Relaxed structures from a DFT study of a free-standing (101) film of 5 cation layers cut from tetragonal (P42/nmc) HfO2; indexed on a 3.6 × 3.6 × 5.2 Å cell, with 1 NH3 taken up on each face per 45 Å² cell

They can include metastable forms, forms that only their symmetry keeps from distorting, and reference structures, such as a clean host or a free molecule. Many lattices were held, and may come from another functional. Learned potentials proposed many of the starting structures, and made any amorphous part.

A film (6 H, 20 Hf, 2 N and 40 O atoms), relaxed in r2SCAN+rVV10:
68
Lattice="7.1306 0 0 3.5653 6.2695 0 0 0 31.1" pbc="T T F"
H 4.919 0.755 7.008
H 5.822 2.146 6.976
H 6.516 0.71 7.531
N 5.65 1.281 7.474
O 4.102 6.224 8.623
O 3.537 0.202 8.948
O 8.899 3.856 8.87
O 5.357 3.623 9.074
Hf 7.152 4.515 9.641
Hf 5.162 1.53 9.711
Hf 3.537 4.583 9.695
Hf 1.749 1.143 9.772
O 7.121 2.143 10.225
O 3.423 2.385 10.29
O 9.149 5.916 10.509
O 5.385 5.661 10.719
O 7.384 4.311 11.628
O 3.536 4.403 11.82
O 1.75 1.583 12.029
O 5.261 1.704 11.971
Hf 3.48 2.521 12.606
Hf 7.084 2.5 12.573
Hf 8.895 5.607 12.556
Hf 5.251 5.674 12.737
O 3.553 0.157 13.208
O 7.053 0.292 13.227
O 8.905 3.744 13.511
O 5.451 3.779 13.464
O 3.59 2.326 14.651
O 7.124 2.349 14.677
O 5.302 5.918 14.961
O 8.915 5.854 14.984
Hf 3.57 0.454 15.538
Hf 5.377 3.567 15.53
Hf 7.084 0.505 15.569
Hf 8.89 3.618 15.562
O 3.593 4.424 16.138
O 7.112 4.488 16.115
O 1.744 1.746 16.447
O 5.338 1.723 16.423
O 3.557 0.327 17.589
O 7.013 0.294 17.635
O 5.408 3.781 17.873
O 8.908 3.914 17.891
Hf 3.645 4.667 18.363
Hf 1.851 1.55 18.493
Hf 5.377 1.572 18.527
Hf 7.132 4.735 18.544
O 7.2 2.368 19.129
O 3.581 2.489 19.07
O 5.362 5.939 19.28
O 8.645 6.03 19.47
O 3.511 4.68 20.381
O 6.881 4.427 20.591
O 1.908 1.688 20.81
O 5.341 1.93 20.873
Hf 3.583 2.929 21.328
Hf 7.3 2.542 21.389
Hf 5.36 5.76 21.405
Hf 8.876 5.826 21.458
O 7.105 0.449 22.025
O 3.564 0.217 22.229
O 8.926 3.87 22.153
O 4.797 4.118 22.476
N 6.813 2.79 23.627
H 5.947 3.361 23.571
H 6.639 1.924 24.124
H 7.544 3.313 24.094

A film (6 H, 20 Hf, 2 N and 40 O atoms), relaxed in r2SCAN+rVV10:
68
Lattice="7.1306 0 0 3.5653 6.2695 0 0 0 31.2" pbc="T T F"
H 4.978 0.753 6.994
H 5.9 2.109 7.008
N 5.598 1.317 7.562
H 6.991 0.401 7.99
O 4.113 6.253 8.597
O 3.497 0.204 9.05
O 8.888 3.668 9.067
O 5.398 3.672 9.161
Hf 5.211 1.504 9.615
Hf 7.157 4.557 9.717
Hf 3.573 4.534 9.814
Hf 1.796 1.327 9.857
O 7.088 2.097 10.341
O 3.539 2.395 10.352
O 9.144 5.882 10.513
O 5.238 5.75 10.717
O 7.251 4.387 11.718
O 3.514 4.383 11.877
O 1.81 1.65 12.027
O 5.295 1.612 12.148
Hf 7.109 2.487 12.644
Hf 8.931 5.663 12.613
Hf 3.555 2.511 12.688
Hf 5.328 5.635 12.731
O 7.149 0.274 13.245
O 3.543 0.184 13.296
O 5.414 3.761 13.519
O 8.874 3.757 13.546
O 7.112 2.333 14.734
O 3.591 2.351 14.723
O 5.328 5.857 15.033
O 8.932 5.898 14.987
Hf 3.567 0.462 15.588
Hf 7.128 0.475 15.62
Hf 5.349 3.607 15.612
Hf 8.919 3.594 15.58
O 3.55 4.44 16.213
O 7.154 4.481 16.167
O 1.803 1.736 16.465
O 5.326 1.717 16.477
O 3.501 0.308 17.681
O 7.173 0.311 17.654
O 5.373 3.885 17.904
O 8.898 3.795 17.956
Hf 5.361 1.558 18.512
Hf 7.154 4.703 18.469
Hf 1.807 1.582 18.556
Hf 3.55 4.675 18.587
O 3.621 2.457 19.051
O 7.106 2.419 19.173
O 8.967 5.955 19.323
O 5.231 5.951 19.482
O 7.244 4.588 20.483
O 3.337 4.456 20.687
O 5.377 1.673 20.848
O 1.828 1.972 20.858
Hf 7.12 2.742 21.343
Hf 8.908 5.804 21.386
Hf 5.324 5.782 21.483
Hf 3.705 2.565 21.585
O 3.518 0.397 22.039
O 7.158 0.402 22.133
O 5.419 3.865 22.149
O 8.368 4.085 22.603
H 9.055 3.668 23.21
N 3.319 2.753 23.639
H 3.017 1.961 24.194
H 3.937 3.319 24.206

A film (6 H, 20 Hf, 2 N and 40 O atoms), relaxed in r2SCAN+rVV10:
68
Lattice="7.1306 0 0 3.5653 6.2695 0 0 0 31.1" pbc="T T F"
H 5.713 0.745 7.013
H 4.788 2.099 7.027
N 5.093 1.309 7.581
H 3.702 0.391 8.011
O 6.579 6.242 8.616
O 7.196 0.196 9.064
O 8.936 3.668 9.08
O 5.299 3.665 9.18
Hf 5.487 1.499 9.633
Hf 3.538 4.549 9.729
Hf 7.123 4.525 9.835
Hf 1.768 1.316 9.875
O 3.605 2.092 10.352
O 7.161 2.386 10.37
O 8.679 5.879 10.534
O 5.453 5.745 10.738
O 3.441 4.377 11.731
O 7.176 4.374 11.895
O 1.762 1.647 12.051
O 5.394 1.615 12.163
Hf 3.586 2.49 12.648
Hf 8.897 5.66 12.626
Hf 7.141 2.499 12.724
Hf 5.372 5.634 12.752
O 7.15 0.184 13.286
O 3.553 0.262 13.288
O 5.284 3.761 13.543
O 8.943 3.761 13.565
O 3.576 2.339 14.736
O 7.104 2.336 14.758
O 8.905 5.898 15.019
O 5.36 5.864 15.051
Hf 7.13 0.447 15.633
Hf 3.568 0.488 15.625
Hf 5.331 3.609 15.631
Hf 8.928 3.6 15.598
O 3.55 4.461 16.215
O 7.146 4.456 16.2
O 1.794 1.743 16.489
O 5.323 1.725 16.503
O 3.492 0.312 17.712
O 7.185 0.302 17.666
O 5.355 3.895 17.943
O 8.906 3.805 17.974
Hf 5.346 1.578 18.536
Hf 7.153 4.697 18.487
Hf 1.794 1.589 18.567
Hf 3.539 4.686 18.638
O 3.603 2.467 19.085
O 7.103 2.416 19.183
O 8.98 5.975 19.337
O 5.213 5.969 19.528
O 7.283 4.58 20.493
O 3.304 4.464 20.748
O 5.35 1.699 20.872
O 1.82 2.006 20.926
Hf 7.101 2.746 21.382
Hf 8.895 5.834 21.404
Hf 5.295 5.823 21.522
Hf 3.688 2.572 21.638
O 3.508 0.391 22.061
O 7.136 0.446 22.153
O 5.435 3.905 22.178
N 8.267 4.12 22.821
H 8.978 3.695 23.424
H 7.581 4.539 23.447
O 3.436 2.722 23.599
H 4.086 3.232 24.087

A film (6 H, 20 Hf, 2 N and 40 O atoms), relaxed in r2SCAN+rVV10:
68
Lattice="7.1306 0 0 3.5653 6.2695 0 0 0 31.3" pbc="T T F"
H 2.104 0.905 7.016
H 8.121 2.122 7.168
H 0.585 0.571 7.641
N 1.347 1.269 7.584
O 10.119 5.925 8.658
O 3.641 0.227 8.765
O 5.556 3.54 8.84
O 8.925 3.513 9.347
Hf 5.436 1.051 9.646
Hf 3.801 4.365 9.648
Hf 7.142 4.587 9.695
Hf 2.091 1.443 9.787
O 5.347 5.713 10.331
O 7.206 1.656 10.431
O 3.871 2.311 10.386
O 8.453 5.847 10.879
O 6.651 3.973 11.585
O 3.564 4.539 11.664
O 2.091 1.445 11.945
Hf 5.472 5.527 12.493
O 5.396 1.565 12.556
Hf 7.377 2.313 12.57
Hf 3.684 2.65 12.689
Hf 9.148 5.717 12.822
O 0.309 0.29 13.342
O 8.923 3.7 13.272
O 7.165 5.893 13.471
O 4.896 3.975 13.749
O 3.107 1.997 14.552
O 7.121 2.548 14.614
O 9.199 5.741 14.949
Hf 9.005 3.531 15.465
Hf 3.785 0.345 15.589
O 5.365 5.873 15.591
Hf 7.226 0.687 15.662
Hf 5.564 3.758 15.722
O 5.338 1.748 16.235
O 7.405 4.573 16.284
O 3.586 3.933 16.398
O 1.326 1.995 16.732
O 6.639 0.058 17.524
O 3.562 0.576 17.615
O 5.616 3.753 17.886
Hf 5.424 1.587 18.418
O 8.914 3.907 18.525
Hf 3.777 4.663 18.481
Hf 1.966 1.772 18.74
Hf 7.183 4.951 18.673
O 5.326 6.031 19.192
O 3.82 2.624 19.276
O 7.128 1.976 19.399
O 4.857 0.04 19.698
O 6.62 4.32 20.528
O 3.499 4.917 20.469
O 2.037 1.759 20.909
O 5.268 1.959 21.545
Hf 7.314 2.605 21.532
Hf 3.593 3.158 21.469
Hf 5.388 5.845 21.499
Hf 8.952 6.076 21.632
O 7.244 0.6 22.203
O 8.888 3.978 22.153
O 7.115 6.25 22.417
O 4.693 4.352 22.651
H 5.921 3.603 23.617
N 6.802 3.057 23.723
H 7.503 3.637 24.169
H 6.629 2.232 24.284
